Relaxed structures: amorphous SiO2/HfO2 with an oxide layer of 75% Eu and 25% P

Each slab has the added oxide between SiO2 below and HfO2 above. Learned potentials melted, quenched and relaxed it. DFT then relaxed only its middle, for up to 12 steps.

A slab (Eu6Hf24O110P2Si24), relaxed in r2SCAN:
166
Lattice="10.5 0 0 0 10.5 0 0 0 30" pbc="T T F"
O 4.412 6.795 5.459
O 7.144 5.593 5.56
O 6.762 8.245 5.598
O 9.366 8.758 5.607
O 7.743 0.365 5.793
O 1.712 7.989 5.789
O 9.973 4.476 6.041
O 1.966 5.513 5.995
Si 6.051 6.814 5.974
Si 2.872 6.86 6.179
Si 7.913 9.271 6.188
O 7.751 3.126 6.338
Si 8.308 4.665 6.364
Si 0.274 8.526 6.427
O 5.55 1.588 6.468
Si 7.18 1.645 6.668
Si 0.908 4.649 6.901
O 0.64 10.018 6.918
O 3.124 0.401 7.019
O 1.903 3.441 7.424
Si 4.538 0.977 7.586
O 5.881 6.712 7.586
O 10.245 7.582 7.627
O 8.402 5.485 7.761
O 3.268 7.054 7.757
O 7.734 9.245 7.836
Si 1.796 0.036 7.889
O 4.245 4.676 7.961
O 7.498 1.3 8.246
O 0.429 5.288 8.333
Si 4.544 6.226 8.344
Si 3.195 3.532 8.436
Si 9.655 6.299 8.412
O 5.365 10.351 8.437
O 4.045 2.17 8.544
O 1.057 1.199 8.784
Si 6.973 10.341 8.795
O 2.264 9.379 8.935
O 2.744 3.928 9.92
O 4.645 6.416 9.931
O 9.129 6.654 9.89
O 7.435 10.411 10.319
Si 1.028 1.2 10.398
Si 2.714 9.372 10.519
O 6.749 7.802 10.578
O 4.254 8.885 10.714
O 2.354 0.424 10.925
Si 5.191 7.556 10.937
O 10.119 0.581 10.998
Si 8.271 7.349 11.086
O 0.942 2.627 11.174
Si 8.679 10.269 11.335
Si 2.277 3.627 11.421
O 9.096 8.737 11.367
O 1.793 8.516 11.55
O 1.763 4.972 12.109
O 3.402 2.883 12.288
O 8.116 6.594 12.458
O 5.069 7.016 12.466
O 8.359 0.498 12.72
Hf 10.155 1.581 13.116
Si 1.712 8.364 13.18
O 0.992 6.972 13.544
O 4.429 0.819 13.649
O 1.598 1.613 13.576
Si 3.248 1.914 13.64
O 9.191 3.183 13.571
Si 1.655 5.478 13.664
O 3.237 8.344 13.768
Si 4.204 7.047 13.855
O 0.92 9.557 13.909
O 3.236 5.768 14.152
Eu 7.469 6.91 14.492
Eu 6.455 0.528 14.564
O 0.899 4.512 14.616
O 7.155 2.557 14.811
O 9.913 0.848 14.906
P 8.374 3.473 14.916
O 7.883 4.906 14.873
O 3.322 2.722 15.031
O 5.27 7.023 15.06
O 7.759 9.175 15.055
Si 0.443 10.173 15.369
Eu 1.044 2.841 16.039
O 10.035 8.92 15.991
O 9.283 3.248 16.082
O 1.494 0.342 16.363
P 8.526 9.033 16.41
O 5.998 0.657 16.693
Eu 4.236 5.606 16.812
Eu 4.537 2.299 16.879
O 8.031 7.695 16.97
O 2.534 4.129 17.066
O 5.741 4.095 17.127
O 8.398 10.16 17.376
O 0.52 2.474 18.519
O 8.178 2.298 18.616
O 5.569 6.108 18.617
O 3.198 8.924 18.648
Eu 1.839 0.315 18.744
Hf 6.968 0.579 18.704
O 3.134 2.191 18.652
O 8.143 5.615 18.761
O 0.601 5.744 18.838
O 3.085 5.874 18.762
O 0.503 8.952 18.763
O 6.113 9.166 18.802
O 5.704 2.18 18.88
Hf 7.04 3.922 18.944
Hf 1.908 4.028 19.041
Hf 7.069 7.373 18.98
Hf 1.875 7.463 19.279
O 8.581 0.277 19.992
Hf 9.699 2.217 20.084
Hf 9.663 5.653 20.225
O 8.637 7.623 20.182
Hf 4.543 9.188 20.24
Hf 4.356 2.089 20.348
Hf 4.468 5.768 20.34
Hf 9.827 9.264 20.332
O 3.374 0.341 20.445
O 8.601 3.901 20.447
O 3.365 3.975 20.458
O 5.902 4.129 20.633
O 0.54 0.51 20.664
O 5.879 0.453 20.676
O 0.593 3.932 20.7
O 5.918 7.414 20.742
O 3.338 7.481 20.709
O 0.594 7.442 20.817
O 4.71 2.216 22.389
O 9.964 2.215 22.365
O 4.709 5.716 22.388
O 9.963 5.714 22.365
O 4.709 9.215 22.389
O 9.962 9.214 22.365
O 1.992 2.208 22.574
O 7.237 2.218 22.572
O 1.991 5.71 22.571
O 7.236 5.715 22.573
O 1.992 9.211 22.574
O 7.234 9.216 22.575
Hf 0.877 3.959 22.85
Hf 0.877 7.461 22.85
Hf 0.877 0.46 22.853
Hf 6.122 0.466 22.87
Hf 6.122 3.965 22.871
Hf 6.122 7.464 22.87
Hf 3.457 2.209 23.972
Hf 8.714 2.215 23.953
Hf 3.456 5.71 23.97
Hf 8.714 5.713 23.952
Hf 3.457 9.209 23.972
Hf 8.713 9.214 23.952
O 4.752 0.463 24.344
O 10.005 0.464 24.32
O 4.753 3.963 24.346
O 10.008 3.961 24.321
O 4.753 7.461 24.345
O 10.006 7.465 24.319
O 2.309 0.459 24.393
O 7.566 0.467 24.387
O 2.309 3.96 24.388
O 7.568 3.966 24.388
O 2.309 7.459 24.388
O 7.567 7.464 24.387

A slab (Eu6Hf24O110P2Si24), relaxed in r2SCAN:
166
Lattice="10.5 0 0 0 10.5 0 0 0 29" pbc="T T F"
O 4.008 6.889 5.004
O 0.987 2.714 5.142
O 1.86 5.415 5.13
O 1.375 8.033 5.188
O 0.278 0.039 5.334
O 5.607 4.732 5.374
O 6.736 7.254 5.389
O 9.162 8.438 5.542
Si 2.464 6.873 5.601
O 5.872 1.86 5.725
Si 5.41 6.345 5.698
Si 0.933 4.253 5.763
Si 0.179 8.973 5.841
O 9.908 4.815 5.869
Si 1.073 1.298 5.994
O 6.916 9.828 5.987
O 2.594 0.757 6.215
Si 6.163 3.413 6.191
O 7.766 3.491 6.21
Si 7.649 8.38 6.179
Si 6.219 0.589 6.722
Si 8.824 4.387 7.01
O 2.664 7.051 7.221
O 1.383 4.031 7.293
O 5.21 6.527 7.297
O 4.829 0.07 7.418
O 0.377 8.959 7.439
O 0.527 1.597 7.523
Si 3.307 0.58 7.67
O 5.564 3.476 7.692
O 8.032 5.595 7.689
O 7.292 1.156 7.834
O 7.77 8.082 7.79
Si 3.836 6.4 8.148
O 9.531 3.603 8.25
O 3.392 2.081 8.292
Si 0.557 3.048 8.272
O 3.46 4.846 8.27
Si 4.21 3.451 8.556
O 2.446 10.055 8.632
Si 8.311 6.853 8.675
Si 1.087 9.193 8.889
O 9.789 6.662 9.243
Si 7.318 1.19 9.468
O 4.238 6.992 9.594
O 1.119 2.974 9.781
O 1.448 7.869 9.761
O 10.488 9.911 9.801
O 6.811 2.67 9.941
O 6.482 10.251 9.851
O 7.421 7.318 9.956
O 8.708 1.067 10.24
O 4.412 3.365 10.174
Si 0.397 6.819 10.468
Si 6.96 8.839 10.513
O 1.244 5.441 10.551
Si 5.868 3.624 10.876
O 5.968 5.296 10.915
Si 5.002 6.683 10.982
Si 9.521 10.374 11.003
Si 1.06 3.934 11.121
O 8.321 9.225 11.318
O 5.836 8.071 11.445
O 10.113 3.761 11.82
O 10.203 7.142 11.887
O 2.225 3.591 12.197
O 3.934 6.556 12.166
O 10.258 0.213 12.336
O 5.816 2.946 12.314
Eu 3.73 1.937 12.635
Eu 7.978 7.072 12.768
O 3.748 10.228 12.798
O 8.28 4.93 13.304
Si 9.63 4.022 13.376
Si 4.249 6.671 13.784
O 5.712 6.059 14.029
O 0.39 4.845 14.08
O 7.164 8.719 14.066
O 1.875 9.213 14.139
P 3.365 9.574 14.121
O 9.322 2.665 14.158
O 2.027 1.915 14.253
Eu 6.417 3.927 14.335
O 4.167 8.239 14.275
Eu 10.431 0.764 14.441
O 4.171 3.249 14.402
Hf 2.258 3.976 14.43
O 2.942 5.923 14.401
Eu 0.824 7.186 14.436
O 9.081 7.453 14.75
O 3.781 0.015 15.271
P 8.096 8.603 15.271
O 8.932 9.849 15.485
O 1.218 0.498 16.311
Hf 2.922 1.598 16.325
O 6.737 3.363 16.323
O 2.062 3.464 16.326
O 1.187 7.21 16.485
O 7.347 8.085 16.517
O 4.482 2.345 17.692
Hf 6.1 3.853 18.036
O 4.85 5.533 17.957
Hf 6.179 7.229 18.016
O 4.792 8.636 17.953
O 9.883 1.859 18.051
O 7.375 5.507 18.071
O 9.874 9.01 18.08
Hf 0.577 0.169 18.168
Eu 0.764 3.646 18.195
O 10.198 5.603 18.184
Hf 0.733 7.431 18.331
O 2.165 1.5 18.377
O 1.888 9.256 18.778
O 2.406 6.852 19.266
O 7.538 3.428 19.371
O 7.618 0.247 19.459
Hf 3.705 2.094 19.544
O 2.485 3.849 19.527
Hf 8.772 5.459 19.546
O 7.455 7.575 19.477
Hf 3.698 8.84 19.526
Hf 8.699 1.877 19.672
Hf 3.71 5.448 19.656
Hf 8.666 9.104 19.7
O 4.389 0.215 20.034
O 4.963 3.697 20.048
O 10.175 0.242 20.12
O 9.955 3.756 20.109
O 4.865 7.17 20.128
O 9.978 7.24 20.113
O 3.632 1.965 21.744
O 8.882 1.968 21.732
O 3.631 5.464 21.744
O 8.886 5.47 21.729
O 3.628 8.972 21.744
O 8.882 8.979 21.73
O 0.913 1.969 21.935
O 6.16 1.966 21.938
O 0.914 5.467 21.931
O 6.16 5.47 21.93
O 0.911 8.971 21.937
O 6.157 8.969 21.931
Hf 5.043 0.218 22.227
Hf 10.297 0.221 22.217
Hf 5.046 3.717 22.224
Hf 10.299 3.717 22.215
Hf 5.045 7.218 22.224
Hf 10.301 7.218 22.213
Hf 2.383 1.966 23.33
Hf 7.637 1.967 23.32
Hf 2.382 5.464 23.328
Hf 7.636 5.47 23.314
Hf 2.381 8.968 23.33
Hf 7.635 8.97 23.316
O 3.679 0.217 23.705
O 6.489 0.216 23.749
O 8.931 0.221 23.693
O 3.68 3.714 23.7
O 6.49 3.722 23.745
O 8.93 3.72 23.686
O 1.238 7.216 23.746
O 3.68 7.217 23.7
O 6.491 7.22 23.744
O 8.933 7.221 23.683
O 1.236 0.219 23.751
O 1.235 3.718 23.751

A slab (Eu6Hf24O110P2Si24), relaxed in r2SCAN:
166
Lattice="10.5 0 0 0 10.5 0 0 0 30" pbc="T T F"
O 7.545 0.778 5.406
O 10.329 0.141 5.522
O 1.851 8.677 5.634
O 4.796 1.503 5.75
O 2.276 0.732 5.9
O 6.737 3.185 5.918
O 2.401 5.958 5.852
Si 8.825 0.057 6.134
O 4.416 7.71 6.135
O 8.548 8.969 6.129
Si 6.364 1.635 6.163
Si 1.202 10.078 6.227
O 6.147 5.694 6.33
Si 2.773 7.508 6.287
O 2.776 3.269 6.41
Si 3.366 1.736 6.517
Si 2.027 4.667 6.82
O 0.393 4.509 6.866
Si 6.69 4.343 7.03
O 9.346 6.672 7.071
Si 5.548 6.995 7.091
Si 8.456 7.984 7.395
O 8.212 4.478 7.573
O 6.854 7.806 7.603
O 8.913 0.657 7.667
O 6.475 1.238 7.745
Si 9.656 5.201 7.681
O 0.888 9.844 7.818
O 2.497 7.604 7.887
O 3.584 1.217 8.032
O 5.593 3.934 8.173
O 2.55 5.073 8.308
O 4.798 6.534 8.452
Si 7.773 1.135 8.729
O 9.142 8.653 8.7
Si 3.217 6.475 8.798
Si 0.05 9.358 9.12
O 10.115 5.268 9.229
O 7.641 2.63 9.393
Si 3.83 1.354 9.624
Si 6.187 3.429 9.637
O 0.608 7.86 9.793
O 7.691 0.261 10.096
O 5.011 2.378 10.076
O 4.323 10.403 10.219
Si 0.069 6.4 10.312
O 2.413 1.721 10.398
O 3.2 6.797 10.357
O 10.489 10.317 10.376
O 6.465 4.621 10.643
O 1.157 5.622 11.248
O 9.292 6.632 11.351
Si 2.715 5.942 11.64
Si 7.541 0.55 11.704
Si 4.603 10.312 11.826
Si 2.244 1.577 12.029
O 3.685 4.731 11.954
Si 10.406 10.071 11.993
O 6.191 10.311 12.174
O 7.405 2.036 12.326
O 8.902 0.006 12.405
O 3.773 1.096 12.437
O 4.059 8.965 12.448
O 1.132 0.466 12.512
Eu 6.815 5.691 12.464
O 0.035 8.589 12.656
O 1.833 2.903 12.837
Si 9.656 7.208 12.855
O 2.697 6.907 12.97
O 8.553 4.157 13.332
O 8.205 7.378 13.541
Si 7.457 3.008 13.618
O 5.332 6.884 13.565
Si 3.998 7.788 13.561
O 0.062 6.214 13.721
O 6.079 3.823 13.774
Eu 3.812 3.716 13.867
Eu 0.195 3.988 14.059
O 3.628 1.654 14.883
O 7.949 2.227 15.009
O 2.17 4.897 14.976
O 3.433 8.24 14.983
Eu 1.55 7.16 15.218
Eu 7.95 8.132 15.64
O 7.854 10.325 15.642
O 1.327 2.374 15.737
P 2.772 1.849 16.09
P 7.943 1.219 16.206
O 10.277 4.65 16.305
O 9.946 7.677 16.283
O 3.31 3.108 16.869
Hf 1.612 4.247 16.852
O 2.739 0.66 17.029
O 9.252 1.43 16.993
O 6.765 1.527 17.135
O 2.198 6.266 17.22
O 7.408 7.029 17.505
Eu 9.62 6.175 17.909
O 1.126 2.138 18.695
O 7.946 4.835 18.733
Hf 9.981 0.869 18.813
O 1.183 4.822 18.835
O 4.652 4.81 18.784
O 4.615 7.306 18.836
O 4.615 10.043 18.807
O 1.04 10.065 18.807
O 4.536 2.008 18.92
Hf 6.316 6.127 18.946
O 8.099 10.329 18.864
Hf 6.186 0.851 18.993
Hf 3.013 6.066 19.039
Hf 2.826 0.915 19.077
O 9.792 7.806 19.753
O 9.588 2.377 20.066
O 6.585 2.406 20.203
O 2.555 7.643 20.187
O 6.625 7.652 20.242
Hf 0.999 3.492 20.306
Hf 4.595 3.477 20.305
Hf 4.593 8.746 20.255
Hf 0.967 8.83 20.342
Hf 8.155 8.947 20.321
Hf 8.124 3.756 20.366
O 2.769 2.404 20.552
O 2.853 10.11 20.749
O 9.866 4.804 20.843
O 2.908 4.899 20.77
O 6.318 4.93 20.791
O 6.302 10.128 20.763
O 9.863 10.201 20.798
O 1.092 3.725 22.427
O 4.593 3.724 22.424
O 8.095 3.726 22.422
O 1.085 8.976 22.419
O 4.594 8.974 22.419
O 8.104 8.976 22.419
O 1.092 1.003 22.614
O 4.593 1 22.615
O 8.095 1.003 22.611
O 4.591 6.249 22.616
O 1.09 6.25 22.615
O 8.092 6.252 22.611
Hf 2.839 5.135 22.909
Hf 6.343 5.136 22.906
Hf 9.84 5.133 22.907
Hf 2.84 10.389 22.902
Hf 6.346 10.387 22.901
Hf 9.843 10.384 22.904
Hf 1.092 2.469 24.009
Hf 4.593 2.471 24.006
Hf 8.095 2.47 24.004
Hf 1.089 7.723 24.003
Hf 4.592 7.722 24.003
Hf 8.094 7.722 24.002
O 2.842 1.323 24.43
O 6.344 1.322 24.429
O 9.842 1.319 24.432
O 2.842 3.764 24.382
O 6.344 3.764 24.377
O 9.838 3.762 24.38
O 2.841 6.575 24.431
O 6.343 6.574 24.43
O 9.839 6.57 24.431
O 2.838 9.015 24.371
O 6.345 9.014 24.371
O 9.843 9.013 24.382

A slab (Eu6Hf24O110P2Si24), relaxed in r2SCAN:
166
Lattice="10.5 0 0 0 10.5 0 0 0 30" pbc="T T F"
O 3.939 5.173 5.488
O 6.318 6.711 5.466
O 8.316 8.392 5.644
O 1.421 1.264 5.719
O 9.181 1.003 5.786
O 1.202 4.577 5.784
O 3.978 0.631 5.92
O 0.269 9.429 5.92
O 8.992 4.563 5.982
O 10.44 6.802 5.992
O 5.67 9.144 5.952
O 6.534 1.057 6.144
Si 5.37 5.598 6.157
Si 6.825 8.054 6.227
Si 0.126 0.5 6.303
O 6.305 4.277 6.314
Si 2.709 4.539 6.376
Si 9.786 8.22 6.35
Si 10.389 5.257 6.465
Si 5.329 0.082 6.595
Si 2.78 1.459 6.589
O 3.137 3.019 6.673
Si 7.97 1.132 6.867
Si 7.769 4.099 6.972
O 8.038 2.604 7.502
O 4.993 6.322 7.558
O 2.613 5.385 7.76
O 0.086 0.824 7.915
O 7.034 8.044 7.856
O 9.595 8.329 7.966
O 8.042 10.459 7.979
O 2.591 0.856 8.089
O 10.423 5.112 8.099
O 5.168 0.045 8.218
O 7.86 4.992 8.322
Si 8.206 8.943 8.544
Si 3.793 6.082 8.601
Si 1.27 0.757 9.016
Si 9.235 4.966 9.191
O 3.303 7.487 9.244
Si 5.172 0.074 9.797
O 4.26 5.125 9.831
O 1.198 9.894 9.848
O 1.087 2.012 10
O 9.52 3.623 9.997
O 9.142 6.205 10.226
O 8.031 9.039 10.15
O 4.298 9.497 10.538
O 5.969 1.12 10.593
O 6.535 6.164 10.56
Si 3.498 8.06 10.753
Si 10.433 2.679 10.968
Si 5.098 5.646 11.131
Si 7.958 6.075 11.325
Si 1.081 9.515 11.429
O 9.418 1.624 11.614
O 4.378 7.041 11.623
O 2.134 8.286 11.559
Si 8.508 8.89 11.72
O 10.103 8.999 11.789
O 0.747 3.593 12.039
O 8 4.754 12.199
O 1.551 0.251 12.312
O 5.275 4.628 12.337
O 8.068 7.408 12.274
Eu 7.404 1.476 12.361
O 7.684 9.787 12.771
Si 1.104 3.647 13.625
Hf 6.748 4.636 13.764
Si 1.921 0.564 13.884
O 3.562 0.472 13.961
O 6.974 2.802 13.957
O 2.341 4.63 13.973
O 1.403 2.113 14.095
O 10.25 4.383 14.271
O 8.24 5.908 14.596
Eu 7.019 8.127 14.583
O 5.483 5.948 14.758
O 1.272 9.933 14.812
O 5.004 8.859 14.921
Si 4.546 10.378 15.138
P 9.569 5.397 15.248
O 5.929 0.779 15.276
Hf 3.692 5.275 15.254
O 10.459 6.597 15.494
O 4.091 3.556 16.083
O 8.358 8.932 16.064
Eu 0.2 8.716 16.281
O 3.862 0.369 16.547
O 9.139 4.617 16.455
O 10.093 0.679 16.578
O 0.81 3.056 16.577
Hf 5.4 2.04 16.76
O 6.819 3.366 16.769
O 2.771 6.083 16.798
P 0.161 1.904 17.268
Eu 8.185 10.386 17.826
Eu 2.683 3.71 17.97
Hf 8.025 4.075 18.113
O 1.701 8.71 18.202
O 1.244 1.431 18.3
O 9.496 2.315 18.286
O 6.441 1.175 18.376
O 6.922 5.755 18.408
O 4.146 2.145 18.524
O 9.633 8.634 18.494
Hf 3.072 7.05 18.634
O 4.352 8.56 18.564
Eu 3.121 10.479 18.625
O 4.116 5.304 18.771
O 9.434 5.491 18.802
O 7.073 8.884 18.979
Hf 8.202 7.171 19.19
O 6.808 3.554 19.757
O 1.409 3.667 19.768
O 1.502 6.814 19.898
Hf 0.467 8.81 20.018
Hf 5.503 2.002 20.074
Hf 5.597 5.269 20.102
Hf 0.241 1.756 20.21
Hf 0.245 5.191 20.236
Hf 5.538 8.624 20.194
O 1.552 10.498 20.334
O 4.672 0.06 20.493
O 9.508 0.16 20.451
O 6.785 6.967 20.599
O 4.238 7.055 20.605
O 9.59 3.472 20.716
O 4.436 3.578 20.717
O 9.575 7.185 20.694
O 0.259 1.8 22.27
O 5.51 1.801 22.273
O 0.26 5.309 22.268
O 5.51 5.306 22.272
O 0.261 8.807 22.27
O 5.51 8.807 22.272
O 2.982 1.81 22.466
O 8.232 1.811 22.466
O 2.983 5.309 22.467
O 8.231 5.31 22.465
O 2.982 8.809 22.465
O 8.234 8.808 22.465
Hf 4.098 0.059 22.755
Hf 9.348 0.06 22.753
Hf 4.097 3.56 22.759
Hf 9.345 3.561 22.755
Hf 4.098 7.061 22.756
Hf 9.348 7.06 22.753
Hf 1.512 1.807 23.855
Hf 6.762 1.807 23.857
Hf 1.511 5.309 23.854
Hf 6.762 5.309 23.857
Hf 1.512 8.808 23.855
Hf 6.764 8.808 23.856
O 0.218 0.059 24.227
O 5.47 0.06 24.228
O 0.219 3.561 24.224
O 5.469 3.559 24.23
O 0.218 7.061 24.227
O 5.469 7.063 24.228
O 2.659 0.059 24.279
O 7.91 0.058 24.279
O 2.66 3.559 24.282
O 7.91 3.56 24.282
O 2.66 7.058 24.28
O 7.911 7.057 24.281

A slab (Eu6Hf24O110P2Si24), relaxed in r2SCAN:
166
Lattice="10.5 0 0 0 10.5 0 0 0 30" pbc="T T F"
O 1.486 5.811 5.35
O 1.448 0.438 5.644
O 2.027 2.975 5.606
O 0.643 8.482 5.706
O 9.312 0.175 6.024
O 3.98 1.221 6.021
O 10.128 4.132 6.103
Si 1.259 4.335 6.063
O 6.756 0.891 6.187
Si 2.407 1.551 6.34
Si 1.515 7.2 6.259
O 5.111 9.277 6.267
Si 0.287 9.986 6.266
O 3.102 7.544 6.473
Si 5.26 0.381 6.592
Si 8.188 0.898 6.999
Si 4.492 8.036 7.151
O 8.543 2.497 7.325
O 7.865 5.227 7.279
O 5.612 6.841 7.346
Si 9.067 4.085 7.358
O 1.867 4.511 7.566
O 0.76 6.857 7.665
O 0.387 9.993 7.889
O 2.063 1.444 7.97
Si 6.961 6.324 8.145
O 5.217 0.581 8.193
O 8.077 10.421 8.344
Si 0.943 5.465 8.486
O 10.018 4.666 8.609
O 7.754 7.709 8.578
O 4.125 8.691 8.608
Si 0.948 0.635 8.89
Si 7.758 9.152 9.323
Si 4.861 9.972 9.301
O 10.155 1.461 9.459
O 6.376 5.737 9.535
O 1.655 5.888 9.851
O 6.263 9.406 9.883
O 1.595 0.053 10.273
O 4.151 0.137 10.543
O 8.727 8.918 10.615
Si 9.518 1.676 10.956
O 9.158 3.222 11.042
O 8.432 5.574 11.002
Si 6.861 5.944 11.069
O 3.185 4.409 11.286
O 8.119 0.954 11.351
O 4.983 2.599 11.396
Si 1.976 5.462 11.36
Si 4.452 1.117 11.791
Si 9.393 4.581 11.814
O 6.893 7.399 11.799
Si 1.555 0.46 11.871
O 0.514 4.913 11.885
O 5.764 5.087 11.903
O 0.229 1.4 12.014
Si 4.561 4.012 12.034
Si 8.282 8.306 12.088
O 2.918 1.264 12.34
O 2.321 6.529 12.504
O 5.692 0.497 12.623
Si 7.34 0.555 12.762
O 9.45 7.516 12.833
O 1.362 9.73 12.886
O 7.756 9.513 13.037
O 9.057 4.652 13.367
O 4.297 3.932 13.616
Eu 3.916 7.757 13.739
O 7.782 1.541 13.938
Eu 0.354 6.32 13.909
Si 1.798 9.519 14.495
O 3.419 9.73 14.464
O 1.693 7.887 14.707
Eu 8.419 3.315 15.003
Si 3.733 3.473 15.048
O 2.163 4.016 15.037
O 4.004 1.987 15.441
O 4.859 7.112 15.471
O 0.871 10.35 15.504
O 6.729 4.475 15.613
O 10.386 4.501 15.688
O 4.351 4.449 16.236
P 1.233 4.163 16.33
P 5.789 4.392 16.794
Eu 4.788 0.555 16.919
Eu 10.213 0.921 16.984
O 8.53 2.326 17.047
O 1.258 2.775 17.012
O 1.76 5.33 17.128
O 6.335 9.247 17.207
O 3.622 9.251 17.235
Hf 4.946 7.784 17.27
O 5.946 3.103 17.61
O 5.972 5.618 17.707
O 8.736 0.418 18.824
O 0.856 0.754 18.837
O 6.188 0.721 18.853
O 3.517 0.976 18.877
Hf 7.531 2.288 18.868
O 3.543 7.221 18.857
O 0.837 7.491 18.9
O 8.54 7.647 19.005
Eu 2.16 9.295 18.977
O 0.7 4.079 19.113
O 3.263 4.081 19.072
O 8.264 4.25 19.062
O 6.055 7.663 19.119
Hf 1.905 5.798 19.243
Hf 7.209 9.399 19.192
Hf 1.964 2.455 19.363
Hf 7.338 6.034 19.366
O 5.814 2.623 20.367
Hf 9.944 0.558 20.532
Hf 4.776 0.814 20.462
Hf 9.812 4.115 20.532
Hf 9.981 7.654 20.479
Hf 4.535 4.141 20.588
O 5.779 5.718 20.6
Hf 4.597 7.628 20.57
O 5.758 9.511 20.628
O 0.507 9.382 20.674
O 0.543 2.324 20.821
O 8.514 2.289 20.764
O 0.486 5.86 20.769
O 3.304 9.266 20.895
O 3.269 2.36 21.015
O 3.21 5.901 20.995
O 8.501 5.911 21.009
O 8.462 9.416 20.951
O 4.391 0.617 22.625
O 9.638 0.627 22.613
O 4.395 4.12 22.622
O 9.639 4.124 22.616
O 4.395 7.612 22.628
O 9.642 7.621 22.617
O 1.864 0.612 22.809
O 7.11 0.627 22.817
O 1.864 4.112 22.811
O 7.112 4.129 22.821
O 1.868 7.611 22.816
O 7.113 7.624 22.82
Hf 2.98 2.364 23.102
Hf 8.226 2.377 23.101
Hf 2.982 5.86 23.106
Hf 8.228 5.876 23.105
Hf 2.981 9.363 23.107
Hf 8.225 9.376 23.1
Hf 0.391 0.615 24.197
Hf 5.642 0.622 24.21
Hf 0.392 4.112 24.2
Hf 5.641 4.122 24.212
Hf 0.393 7.613 24.201
Hf 5.643 7.62 24.215
O 1.54 2.361 24.623
O 4.348 2.372 24.579
O 6.791 2.373 24.632
O 9.598 2.372 24.573
O 1.537 5.859 24.624
O 4.345 5.864 24.587
O 6.79 5.876 24.638
O 9.596 5.87 24.579
O 1.536 9.362 24.624
O 4.344 9.369 24.586
O 6.787 9.373 24.629
O 9.595 9.376 24.571
